Relaxed structures from a DFT study of cyclo[CCHCHCHCH] adsorbed on Mo(321)

They can include metastable forms and reference structures, such as a clean host or a free molecule. Learned potentials proposed many of the starting structures, and made any amorphous part.

A slab (C5H4Mo66), relaxed in rev-vdW-DF2 with the first 30 atoms held:
75
Lattice="9.9571 0 0 -1.9914 11.1768 0 0 0 25" pbc="T T F"
Mo 0 0 6
Mo 7.966 1.863 6
Mo 5.974 3.726 6
Mo 3.983 5.588 6
Mo 1.991 7.451 6
Mo 0 9.314 6
Mo 2.987 0.532 6.841
Mo 0.996 2.395 6.841
Mo 8.961 4.258 6.841
Mo 6.97 6.121 6.841
Mo 4.978 7.983 6.841
Mo 2.987 9.846 6.841
Mo 5.974 1.065 7.683
Mo 3.983 2.927 7.683
Mo 1.991 4.79 7.683
Mo 0 6.653 7.683
Mo 7.966 8.516 7.683
Mo 5.974 10.379 7.683
Mo 8.961 1.597 8.525
Mo 6.97 3.46 8.525
Mo 4.978 5.322 8.525
Mo 2.987 7.185 8.525
Mo 0.996 9.048 8.525
Mo -0.996 10.911 8.525
Mo 3.983 0.266 9.366
Mo 1.991 2.129 9.366
Mo 0 3.992 9.366
Mo 7.966 5.854 9.366
Mo 5.974 7.717 9.366
Mo 3.983 9.58 9.366
Mo 6.991 0.8 10.216
Mo 4.998 2.653 10.218
Mo 3.003 4.516 10.218
Mo 1.008 6.379 10.219
Mo -0.979 8.243 10.185
Mo 6.99 10.114 10.213
Mo 0.041 1.317 11.07
Mo 8.007 3.174 11.069
Mo 6.006 5.033 11.063
Mo 4.018 6.904 11.078
Mo 2.034 8.754 11.074
Mo 0.039 10.611 11.077
Mo 3.03 1.833 11.913
Mo 1.027 3.708 11.921
Mo 8.956 5.578 11.864
Mo 6.987 7.458 11.864
Mo 5.041 9.323 11.882
Mo 3.026 11.131 11.919
Mo 7.972 9.844 12.743
Mo 7.984 0.539 12.778
Mo 5.999 2.388 12.769
Mo 4.008 4.241 12.775
Mo 2.027 6.09 12.761
Mo -0.004 7.966 12.76
Mo 0.963 1.093 13.495
Mo 8.942 2.984 13.517
Mo 6.978 4.806 13.464
Mo 5.002 6.685 13.46
Mo 0.937 10.429 13.519
Mo 2.952 8.493 13.553
Mo 3.967 1.579 14.227
Mo 1.985 3.398 14.242
Mo 5.979 9.045 14.223
Mo 3.968 10.861 14.22
Mo 0.001 5.297 14.323
Mo 7.969 7.26 14.263
C 1.55 7.361 14.779
C 0.198 8.025 15.07
H 0.242 9.069 15.472
C 1.688 6.248 15.716
H 2.637 5.747 15.919
C -0.498 7.016 15.971
C 0.483 6.057 16.443
H 8.609 7.284 16.627
H 0.33 5.376 17.279

A slab (C5H4Mo66), relaxed in rev-vdW-DF2 with the first 30 atoms held:
75
Lattice="9.9571 0 0 -1.9914 11.1768 0 0 0 25" pbc="T T F"
Mo 0 0 6
Mo 7.966 1.863 6
Mo 5.974 3.726 6
Mo 3.983 5.588 6
Mo 1.991 7.451 6
Mo 0 9.314 6
Mo 2.987 0.532 6.841
Mo 0.996 2.395 6.841
Mo 8.961 4.258 6.841
Mo 6.97 6.121 6.841
Mo 4.978 7.983 6.841
Mo 2.987 9.846 6.841
Mo 5.974 1.065 7.683
Mo 3.983 2.927 7.683
Mo 1.991 4.79 7.683
Mo 0 6.653 7.683
Mo 7.966 8.516 7.683
Mo 5.974 10.379 7.683
Mo 8.961 1.597 8.525
Mo 6.97 3.46 8.525
Mo 4.978 5.322 8.525
Mo 2.987 7.185 8.525
Mo 0.996 9.048 8.525
Mo -0.996 10.911 8.525
Mo 3.983 0.266 9.366
Mo 1.991 2.129 9.366
Mo 0 3.992 9.366
Mo 7.966 5.854 9.366
Mo 5.974 7.717 9.366
Mo 3.983 9.58 9.366
Mo 6.995 0.798 10.214
Mo 5.004 2.658 10.216
Mo 3.013 4.521 10.217
Mo 1.009 6.376 10.224
Mo -0.976 8.239 10.226
Mo 6.993 10.113 10.216
Mo 0.039 1.305 11.064
Mo 8.014 3.179 11.071
Mo 6.018 5.029 11.077
Mo 4.017 6.892 11.068
Mo 2.029 8.748 11.067
Mo 0.036 10.616 11.064
Mo 3.024 1.845 11.896
Mo 1.042 3.699 11.888
Mo -0.983 5.598 11.945
Mo 6.981 7.452 11.876
Mo 4.999 9.313 11.889
Mo 3.025 11.156 11.897
Mo 7.994 0.518 12.77
Mo 6.004 2.382 12.762
Mo 4.008 4.243 12.774
Mo 2.002 6.083 12.789
Mo 0.024 7.967 12.771
Mo 7.989 9.807 12.761
Mo 0.976 1.083 13.479
Mo 8.961 2.949 13.484
Mo 6.954 4.804 13.476
Mo 4.978 6.692 13.455
Mo 2.955 8.549 13.476
Mo 0.969 10.395 13.461
Mo 3.972 1.56 14.21
Mo 1.996 3.402 14.24
Mo 5.921 9.068 14.224
Mo 3.949 10.885 14.228
Mo 0.041 5.22 14.309
Mo 7.854 7.213 14.398
C -0.818 6.236 15.984
H 0.279 8.21 15.989
C -0.649 7.665 16.149
C 7.753 5.975 16.336
H 7.29 4.988 16.399
C 8.066 8.255 16.534
C 7.102 7.209 16.657
H 7.896 9.312 16.74
H 6.07 7.325 16.986

A slab (C5H4Mo66), relaxed in rev-vdW-DF2 with the first 30 atoms held:
75
Lattice="9.9571 0 0 -1.9914 11.1768 0 0 0 25" pbc="T T F"
Mo 0 0 6
Mo 7.966 1.863 6
Mo 5.974 3.726 6
Mo 3.983 5.588 6
Mo 1.991 7.451 6
Mo 0 9.314 6
Mo 2.987 0.532 6.841
Mo 0.996 2.395 6.841
Mo 8.961 4.258 6.841
Mo 6.97 6.121 6.841
Mo 4.978 7.983 6.841
Mo 2.987 9.846 6.841
Mo 5.974 1.065 7.683
Mo 3.983 2.927 7.683
Mo 1.991 4.79 7.683
Mo 0 6.653 7.683
Mo 7.966 8.516 7.683
Mo 5.974 10.379 7.683
Mo 8.961 1.597 8.525
Mo 6.97 3.46 8.525
Mo 4.978 5.322 8.525
Mo 2.987 7.185 8.525
Mo 0.996 9.048 8.525
Mo -0.996 10.911 8.525
Mo 3.983 0.266 9.366
Mo 1.991 2.129 9.366
Mo 0 3.992 9.366
Mo 7.966 5.854 9.366
Mo 5.974 7.717 9.366
Mo 3.983 9.58 9.366
Mo 6.996 0.797 10.219
Mo 4.996 2.651 10.212
Mo 3.002 4.51 10.215
Mo 1.017 6.381 10.221
Mo -0.972 8.247 10.214
Mo 6.997 10.113 10.22
Mo 7.991 3.164 11.04
Mo 0.035 1.317 11.078
Mo 6.005 5.024 11.069
Mo 4.021 6.892 11.067
Mo 2.028 8.75 11.064
Mo 0.045 10.63 11.066
Mo 3.027 1.865 11.931
Mo 1.016 3.717 11.882
Mo -0.985 5.575 11.88
Mo 7.01 7.435 11.901
Mo 5.012 9.293 11.896
Mo 3.035 11.153 11.901
Mo 8.015 0.532 12.769
Mo 6.014 2.366 12.771
Mo 4.032 4.249 12.784
Mo 2.011 6.066 12.776
Mo 0.027 7.962 12.769
Mo 7.993 9.831 12.771
Mo 1.035 1.047 13.483
Mo 8.95 2.974 13.527
Mo 6.945 4.828 13.466
Mo 4.94 6.689 13.485
Mo 2.953 8.523 13.48
Mo 0.991 10.38 13.479
Mo 4.014 1.551 14.239
Mo -0.105 5.331 14.233
Mo 7.951 7.163 14.235
Mo 5.939 9.022 14.214
Mo 3.985 10.864 14.222
Mo 2.075 3.436 14.391
H 0.354 1.105 15.58
C 0.063 3.385 15.553
C 0.802 2.124 15.705
C 0.911 4.363 16.234
C 2.041 2.351 16.428
H 0.668 5.416 16.465
C 2.102 3.745 16.729
H 2.705 1.571 16.807
H 2.899 4.253 17.266

A slab (C5H4Mo66), relaxed in rev-vdW-DF2 with the first 30 atoms held:
75
Lattice="9.9571 0 0 -1.9914 11.1768 0 0 0 25" pbc="T T F"
Mo 0 0 6
Mo 7.966 1.863 6
Mo 5.974 3.726 6
Mo 3.983 5.588 6
Mo 1.991 7.451 6
Mo 0 9.314 6
Mo 2.987 0.532 6.841
Mo 0.996 2.395 6.841
Mo 8.961 4.258 6.841
Mo 6.97 6.121 6.841
Mo 4.978 7.983 6.841
Mo 2.987 9.846 6.841
Mo 5.974 1.065 7.683
Mo 3.983 2.927 7.683
Mo 1.991 4.79 7.683
Mo 0 6.653 7.683
Mo 7.966 8.516 7.683
Mo 5.974 10.379 7.683
Mo 8.961 1.597 8.525
Mo 6.97 3.46 8.525
Mo 4.978 5.322 8.525
Mo 2.987 7.185 8.525
Mo 0.996 9.048 8.525
Mo -0.996 10.911 8.525
Mo 3.983 0.266 9.366
Mo 1.991 2.129 9.366
Mo 0 3.992 9.366
Mo 7.966 5.854 9.366
Mo 5.974 7.717 9.366
Mo 3.983 9.58 9.366
Mo 6.989 0.796 10.215
Mo 4.997 2.654 10.218
Mo 3.01 4.524 10.222
Mo 1.02 6.372 10.217
Mo -0.984 8.243 10.218
Mo 6.994 10.097 10.201
Mo 0.042 1.296 11.079
Mo 7.999 3.178 11.053
Mo 6.018 5.039 11.073
Mo 4.027 6.896 11.082
Mo 2.034 8.746 11.06
Mo 0.041 10.629 11.071
Mo 3.023 1.855 11.913
Mo 1.036 3.678 11.911
Mo -0.953 5.564 11.905
Mo 6.994 7.449 11.934
Mo 5.001 9.302 11.879
Mo 2.995 11.168 11.891
Mo 7.943 0.517 12.68
Mo 5.979 2.394 12.77
Mo 4.01 4.271 12.783
Mo 2.012 6.093 12.784
Mo 0.046 7.957 12.758
Mo 7.999 9.868 12.77
Mo 8.928 2.951 13.454
Mo 6.947 4.803 13.488
Mo 4.963 6.67 13.495
Mo 3.024 8.534 13.482
Mo 1.016 10.393 13.45
Mo 0.894 0.995 13.616
Mo 3.939 1.579 14.233
Mo 1.958 3.399 14.218
Mo -0.022 5.292 14.235
Mo 7.984 7.148 14.224
Mo 3.933 10.913 14.201
Mo 6.068 9.178 14.394
C 7.734 10.613 15.038
H 8.051 0.876 15.603
H -0.986 8.792 15.623
C 7.999 9.314 15.69
C 6.482 11.047 15.687
C 6.954 8.984 16.616
C 6.022 10.056 16.612
H 5.141 10.136 17.247
H 6.918 8.103 17.254

A slab (C5H4Mo66), relaxed in rev-vdW-DF2 with the first 30 atoms held:
75
Lattice="9.9571 0 0 -1.9914 11.1768 0 0 0 25" pbc="T T F"
Mo 0 0 6
Mo 7.966 1.863 6
Mo 5.974 3.726 6
Mo 3.983 5.588 6
Mo 1.991 7.451 6
Mo 0 9.314 6
Mo 2.987 0.532 6.841
Mo 0.996 2.395 6.841
Mo 8.961 4.258 6.841
Mo 6.97 6.121 6.841
Mo 4.978 7.983 6.841
Mo 2.987 9.846 6.841
Mo 5.974 1.065 7.683
Mo 3.983 2.927 7.683
Mo 1.991 4.79 7.683
Mo 0 6.653 7.683
Mo 7.966 8.516 7.683
Mo 5.974 10.379 7.683
Mo 8.961 1.597 8.525
Mo 6.97 3.46 8.525
Mo 4.978 5.322 8.525
Mo 2.987 7.185 8.525
Mo 0.996 9.048 8.525
Mo -0.996 10.911 8.525
Mo 3.983 0.266 9.366
Mo 1.991 2.129 9.366
Mo 0 3.992 9.366
Mo 7.966 5.854 9.366
Mo 5.974 7.717 9.366
Mo 3.983 9.58 9.366
Mo 6.979 0.796 10.233
Mo 4.996 2.644 10.189
Mo 3.01 4.515 10.217
Mo 1.016 6.384 10.21
Mo -0.981 8.245 10.217
Mo 6.986 10.112 10.217
Mo 0.033 1.321 11.084
Mo 8.007 3.176 11.077
Mo 6.01 5.022 11.067
Mo 4.027 6.899 11.063
Mo 2.026 8.757 11.063
Mo 0.03 10.624 11.066
Mo 3.025 1.859 11.866
Mo 1.071 3.729 11.875
Mo -0.952 5.537 11.915
Mo 7.011 7.435 11.906
Mo 5.005 9.296 11.909
Mo 2.99 11.16 11.882
Mo 3.987 4.251 12.736
Mo 8.011 0.514 12.78
Mo 5.991 2.387 12.786
Mo 2.002 6.114 12.775
Mo 0.013 7.973 12.762
Mo 7.982 9.846 12.771
Mo 1.036 1.098 13.487
Mo 6.9 4.869 13.521
Mo 4.94 6.684 13.496
Mo 2.942 8.516 13.488
Mo 0.984 10.389 13.477
Mo 8.971 2.882 13.56
Mo 2 3.453 14.214
Mo -0.016 5.273 14.212
Mo 7.95 7.189 14.224
Mo 5.951 8.995 14.227
Mo 3.935 10.883 14.25
Mo 4.023 1.619 14.357
C 7.437 1.982 14.801
C 6.353 3.014 14.94
H 6.694 4.059 15.308
C 7.098 0.905 15.737
C 5.325 2.494 15.891
H 7.845 0.283 16.236
C 5.764 1.15 16.257
H 4.808 3.148 16.598
H 5.348 0.606 17.108
